Relaxed surfaces of Ti29N35 (I4/m)

Miller indices refer to the conventional cell with roughly a = 6.7 Å, c = 29.0 Å. A slab's termination, or an adsorbate's site, needn't be the most stable one. Unless it was free, the lattice is the bulk crystal's, which may come from another functional.

A (001) slab (35 N and 29 Ti atoms), relaxed in RPBE with the first 37 atoms held:
64
Lattice="6.7136 0 0 0 6.7136 0 0 0 27.3482" pbc="T T F"
N 3.357 3.357 5.898
N 4.696 0.669 6.062
N 0.669 2.018 6.062
N 6.044 4.696 6.062
N 2.018 6.044 6.062
Ti 0 0 6.167
Ti 2.708 1.376 6.234
Ti 5.337 2.708 6.234
Ti 1.376 4.006 6.234
Ti 4.006 5.337 6.234
N 0 0 8.088
N 2.675 1.279 8.191
N 5.435 2.675 8.191
N 1.279 4.039 8.191
N 4.039 5.435 8.191
Ti 4.694 0.747 8.284
Ti 0.747 2.02 8.284
Ti 5.966 4.694 8.284
Ti 2.02 5.966 8.284
N 4.621 0.725 10.311
Ti 2.666 1.415 10.341
N 0.725 2.093 10.311
Ti 5.298 2.666 10.341
N 3.357 3.357 10.339
Ti 1.415 4.048 10.341
N 5.988 4.621 10.311
Ti 4.048 5.298 10.341
N 2.093 5.988 10.311
N 0 0 12.413
Ti 4.771 0.699 12.414
N 2.634 1.255 12.408
Ti 0.699 1.943 12.414
N 5.459 2.634 12.408
N 1.255 4.08 12.408
Ti 6.015 4.771 12.414
N 4.08 5.459 12.408
Ti 1.943 6.015 12.414
N 4.601 0.719 14.504
Ti 2.664 1.417 14.468
N 0.719 2.112 14.504
Ti 5.297 2.664 14.468
N 3.357 3.357 14.493
Ti 1.417 4.049 14.468
N 5.994 4.601 14.504
Ti 4.049 5.297 14.468
N 2.112 5.994 14.504
N 0 0 16.548
Ti 4.788 0.679 16.572
N 2.63 1.278 16.622
Ti 0.679 1.926 16.572
N 5.435 2.63 16.622
N 1.278 4.083 16.622
Ti 6.035 4.788 16.572
N 4.083 5.435 16.622
Ti 1.926 6.035 16.572
N 4.554 0.718 18.637
Ti 2.663 1.365 18.564
N 0.718 2.16 18.637
Ti 5.349 2.663 18.564
Ti 1.365 4.05 18.564
N 5.996 4.554 18.637
Ti 4.05 5.349 18.564
N 2.16 5.996 18.637
N 3.357 3.357 18.883

A (001) slab (35 N and 29 Ti atoms), relaxed in RPBE with the first 36 atoms held:
64
Lattice="6.7136 0 0 0 6.7136 0 0 0 27.3482" pbc="T T F"
N 3.357 3.357 5.961
N 4.554 0.717 6.205
N 0.717 2.159 6.205
N 5.996 4.554 6.205
N 2.159 5.996 6.205
Ti 2.663 1.365 6.278
Ti 5.349 2.663 6.278
Ti 1.365 4.051 6.278
Ti 4.051 5.349 6.278
N 2.632 1.279 8.223
N 5.434 2.632 8.223
N 1.279 4.081 8.223
N 4.081 5.434 8.223
N 0 0 8.29
Ti 4.788 0.677 8.267
Ti 0.677 1.925 8.267
Ti 6.036 4.788 8.267
Ti 1.925 6.036 8.267
N 4.612 0.723 10.348
N 0.723 2.102 10.348
N 5.991 4.612 10.348
N 2.102 5.991 10.348
Ti 2.658 1.414 10.354
Ti 5.3 2.658 10.354
N 3.357 3.357 10.354
Ti 1.414 4.056 10.354
Ti 4.056 5.3 10.354
N 0 0 12.435
Ti 4.771 0.699 12.434
N 2.634 1.255 12.44
Ti 0.699 1.943 12.434
N 5.459 2.634 12.44
N 1.255 4.08 12.44
Ti 6.015 4.771 12.434
N 4.08 5.459 12.44
Ti 1.943 6.015 12.434
N 4.624 0.71 14.524
Ti 2.654 1.414 14.509
N 0.71 2.089 14.524
Ti 5.3 2.654 14.509
N 3.357 3.357 14.513
Ti 1.414 4.059 14.509
N 6.003 4.624 14.524
Ti 4.059 5.3 14.509
N 2.089 6.003 14.524
Ti 4.693 0.744 16.557
Ti 0.744 2.02 16.557
Ti 5.97 4.693 16.557
Ti 2.02 5.97 16.557
N 2.674 1.28 16.651
N 5.433 2.674 16.651
N 1.28 4.04 16.651
N 4.04 5.433 16.651
N 0 0 16.754
Ti 2.707 1.377 18.607
Ti 5.337 2.707 18.607
Ti 1.377 4.007 18.607
Ti 4.007 5.337 18.607
Ti 0 0 18.675
N 4.696 0.669 18.779
N 0.669 2.018 18.779
N 6.045 4.696 18.779
N 2.018 6.045 18.779
N 3.357 3.357 18.942

A (001) slab with H added as an adsorbate (1 H, 35 N and 29 Ti atoms), relaxed in RPBE with the first 37 atoms held:
65
Lattice="6.7136 0 0 0 6.7136 0 0 0 27.3482" pbc="T T F"
N 3.357 3.357 5.898
N 4.696 0.669 6.062
N 0.669 2.018 6.062
N 6.044 4.696 6.062
N 2.018 6.044 6.062
Ti 0 0 6.167
Ti 2.708 1.376 6.234
Ti 5.337 2.708 6.234
Ti 1.376 4.006 6.234
Ti 4.006 5.337 6.234
N 0 0 8.088
N 2.675 1.279 8.191
N 5.435 2.675 8.191
N 1.279 4.039 8.191
N 4.039 5.435 8.191
Ti 4.694 0.747 8.284
Ti 0.747 2.02 8.284
Ti 5.966 4.694 8.284
Ti 2.02 5.966 8.284
N 4.621 0.725 10.311
Ti 2.666 1.415 10.341
N 0.725 2.093 10.311
Ti 5.298 2.666 10.341
N 3.357 3.357 10.339
Ti 1.415 4.048 10.341
N 5.988 4.621 10.311
Ti 4.048 5.298 10.341
N 2.093 5.988 10.311
N 0 0 12.413
Ti 4.771 0.699 12.414
N 2.634 1.255 12.408
Ti 0.699 1.943 12.414
N 5.459 2.634 12.408
N 1.255 4.08 12.408
Ti 6.015 4.771 12.414
N 4.08 5.459 12.408
Ti 1.943 6.015 12.414
N 4.605 0.715 14.503
Ti 2.659 1.416 14.463
N 0.715 2.108 14.503
Ti 5.298 2.659 14.463
N 3.357 3.357 14.5
Ti 1.416 4.054 14.463
N 5.998 4.605 14.503
Ti 4.054 5.297 14.463
N 2.108 5.998 14.503
N 0 0 16.529
Ti 4.791 0.677 16.532
Ti 0.677 1.922 16.533
Ti 6.036 4.792 16.533
Ti 1.922 6.037 16.533
N 2.628 1.283 16.645
N 5.431 2.627 16.645
N 1.283 4.086 16.644
N 4.086 5.43 16.644
Ti 2.607 1.26 18.564
Ti 5.453 2.606 18.564
Ti 1.259 4.107 18.564
Ti 4.108 5.453 18.564
N 4.549 0.688 18.673
N 0.688 2.165 18.673
N 6.025 4.549 18.673
N 2.165 6.025 18.674
N 3.356 3.358 19.173
H 3.356 3.357 20.208

A (001) slab with H added as an adsorbate (1 H, 35 N and 29 Ti atoms), relaxed in RPBE with the first 37 atoms held:
65
Lattice="6.7136 0 0 0 6.7136 0 0 0 27.3482" pbc="T T F"
N 3.357 3.357 5.898
N 4.696 0.669 6.062
N 0.669 2.018 6.062
N 6.044 4.696 6.062
N 2.018 6.044 6.062
Ti 0 0 6.167
Ti 2.708 1.376 6.234
Ti 5.337 2.708 6.234
Ti 1.376 4.006 6.234
Ti 4.006 5.337 6.234
N 0 0 8.088
N 2.675 1.279 8.191
N 5.435 2.675 8.191
N 1.279 4.039 8.191
N 4.039 5.435 8.191
Ti 4.694 0.747 8.284
Ti 0.747 2.02 8.284
Ti 5.966 4.694 8.284
Ti 2.02 5.966 8.284
N 4.621 0.725 10.311
Ti 2.666 1.415 10.341
N 0.725 2.093 10.311
Ti 5.298 2.666 10.341
N 3.357 3.357 10.339
Ti 1.415 4.048 10.341
N 5.988 4.621 10.311
Ti 4.048 5.298 10.341
N 2.093 5.988 10.311
N 0 0 12.413
Ti 4.771 0.699 12.414
N 2.634 1.255 12.408
Ti 0.699 1.943 12.414
N 5.459 2.634 12.408
N 1.255 4.08 12.408
Ti 6.015 4.771 12.414
N 4.08 5.459 12.408
Ti 1.943 6.015 12.414
N 4.607 0.719 14.505
Ti 2.662 1.405 14.468
N 0.718 2.103 14.508
Ti 5.284 2.672 14.466
N 3.359 3.36 14.495
Ti 1.417 4.056 14.471
N 6 4.608 14.505
Ti 4.055 5.296 14.474
N 2.109 5.995 14.506
Ti 4.8 0.687 16.538
Ti 0.671 1.917 16.516
Ti 1.927 6.033 16.55
N 0.005 0.012 16.559
N 2.634 1.277 16.631
N 5.431 2.649 16.616
Ti 6.04 4.783 16.56
N 4.084 5.444 16.624
N 1.285 4.057 16.661
Ti 5.254 2.735 18.546
Ti 2.711 1.318 18.555
Ti 1.403 4.084 18.585
Ti 4.083 5.4 18.553
N 4.553 0.712 18.676
N 5.973 4.565 18.655
N 2.137 5.975 18.681
N 0.656 2.104 18.79
N 3.34 3.351 18.865
H 0.401 1.212 19.238

A (001) slab with Cl added as an adsorbate (1 Cl, 35 N and 29 Ti atoms), relaxed in RPBE with the first 36 atoms held:
65
Lattice="6.7136 0 0 0 6.7136 0 0 0 27.3482" pbc="T T F"
N 3.357 3.357 5.961
N 4.554 0.717 6.205
N 0.717 2.159 6.205
N 5.996 4.554 6.205
N 2.159 5.996 6.205
Ti 2.663 1.365 6.278
Ti 5.349 2.663 6.278
Ti 1.365 4.051 6.278
Ti 4.051 5.349 6.278
N 2.632 1.279 8.223
N 5.434 2.632 8.223
N 1.279 4.081 8.223
N 4.081 5.434 8.223
N 0 0 8.29
Ti 4.788 0.677 8.267
Ti 0.677 1.925 8.267
Ti 6.036 4.788 8.267
Ti 1.925 6.036 8.267
N 4.612 0.723 10.348
N 0.723 2.102 10.348
N 5.991 4.612 10.348
N 2.102 5.991 10.348
Ti 2.658 1.414 10.354
Ti 5.3 2.658 10.354
N 3.357 3.357 10.354
Ti 1.414 4.056 10.354
Ti 4.056 5.3 10.354
N 0 0 12.435
Ti 4.771 0.699 12.434
N 2.634 1.255 12.44
Ti 0.699 1.943 12.434
N 5.459 2.634 12.44
N 1.255 4.08 12.44
Ti 6.015 4.771 12.434
N 4.08 5.459 12.44
Ti 1.943 6.015 12.434
N 4.623 0.715 14.529
Ti 2.657 1.414 14.503
N 0.715 2.091 14.529
Ti 5.3 2.657 14.503
N 3.357 3.357 14.517
Ti 1.414 4.056 14.503
N 5.998 4.623 14.529
Ti 4.056 5.3 14.503
N 2.091 5.999 14.529
Ti 4.743 0.713 16.559
Ti 0.713 1.971 16.559
Ti 6 4.743 16.559
Ti 1.971 6 16.56
N 0 0 16.749
N 2.669 1.279 16.659
N 5.435 2.669 16.659
N 1.279 4.045 16.66
N 4.045 5.435 16.66
Ti 2.715 1.376 18.6
Ti 5.338 2.715 18.6
Ti 1.376 3.998 18.601
Ti 3.998 5.338 18.601
N 4.676 0.683 18.733
N 0.683 2.038 18.733
N 6.031 4.676 18.733
N 2.038 6.031 18.733
Ti 0 0 18.923
N 3.357 3.357 18.907
Cl 0.001 0 21.261

A (001) slab with Cl added as an adsorbate (1 Cl, 35 N and 29 Ti atoms), relaxed in RPBE with the first 37 atoms held:
65
Lattice="6.7136 0 0 0 6.7136 0 0 0 27.3482" pbc="T T F"
N 3.357 3.357 5.898
N 4.696 0.669 6.062
N 0.669 2.018 6.062
N 6.044 4.696 6.062
N 2.018 6.044 6.062
Ti 0 0 6.167
Ti 2.708 1.376 6.234
Ti 5.337 2.708 6.234
Ti 1.376 4.006 6.234
Ti 4.006 5.337 6.234
N 0 0 8.088
N 2.675 1.279 8.191
N 5.435 2.675 8.191
N 1.279 4.039 8.191
N 4.039 5.435 8.191
Ti 4.694 0.747 8.284
Ti 0.747 2.02 8.284
Ti 5.966 4.694 8.284
Ti 2.02 5.966 8.284
N 4.621 0.725 10.311
Ti 2.666 1.415 10.341
N 0.725 2.093 10.311
Ti 5.298 2.666 10.341
N 3.357 3.357 10.339
Ti 1.415 4.048 10.341
N 5.988 4.621 10.311
Ti 4.048 5.298 10.341
N 2.093 5.988 10.311
N 0 0 12.413
Ti 4.771 0.699 12.414
N 2.634 1.255 12.408
Ti 0.699 1.943 12.414
N 5.459 2.634 12.408
N 1.255 4.08 12.408
Ti 6.015 4.771 12.414
N 4.08 5.459 12.408
Ti 1.943 6.015 12.414
N 4.594 0.717 14.5
Ti 2.659 1.401 14.476
N 0.743 2.114 14.493
Ti 5.267 2.672 14.47
N 3.354 3.359 14.493
Ti 1.437 4.039 14.463
N 5.979 4.598 14.502
Ti 4.057 5.326 14.473
N 2.111 5.997 14.507
N 6.711 0.003 16.567
Ti 4.806 0.724 16.624
N 2.622 1.279 16.618
Ti 0.656 1.945 16.587
N 5.475 2.601 16.576
N 1.265 4.093 16.617
Ti 6.006 4.708 16.593
N 4.097 5.444 16.621
Ti 1.883 6.046 16.579
N 4.53 0.674 18.617
Ti 2.664 1.44 18.569
N 0.733 2.129 18.631
Ti 1.441 4.073 18.59
N 5.928 4.491 18.606
Ti 4.063 5.376 18.559
N 2.137 5.946 18.619
Ti 5.479 2.602 18.937
N 3.27 3.334 18.855
Cl 5.519 2.47 21.221
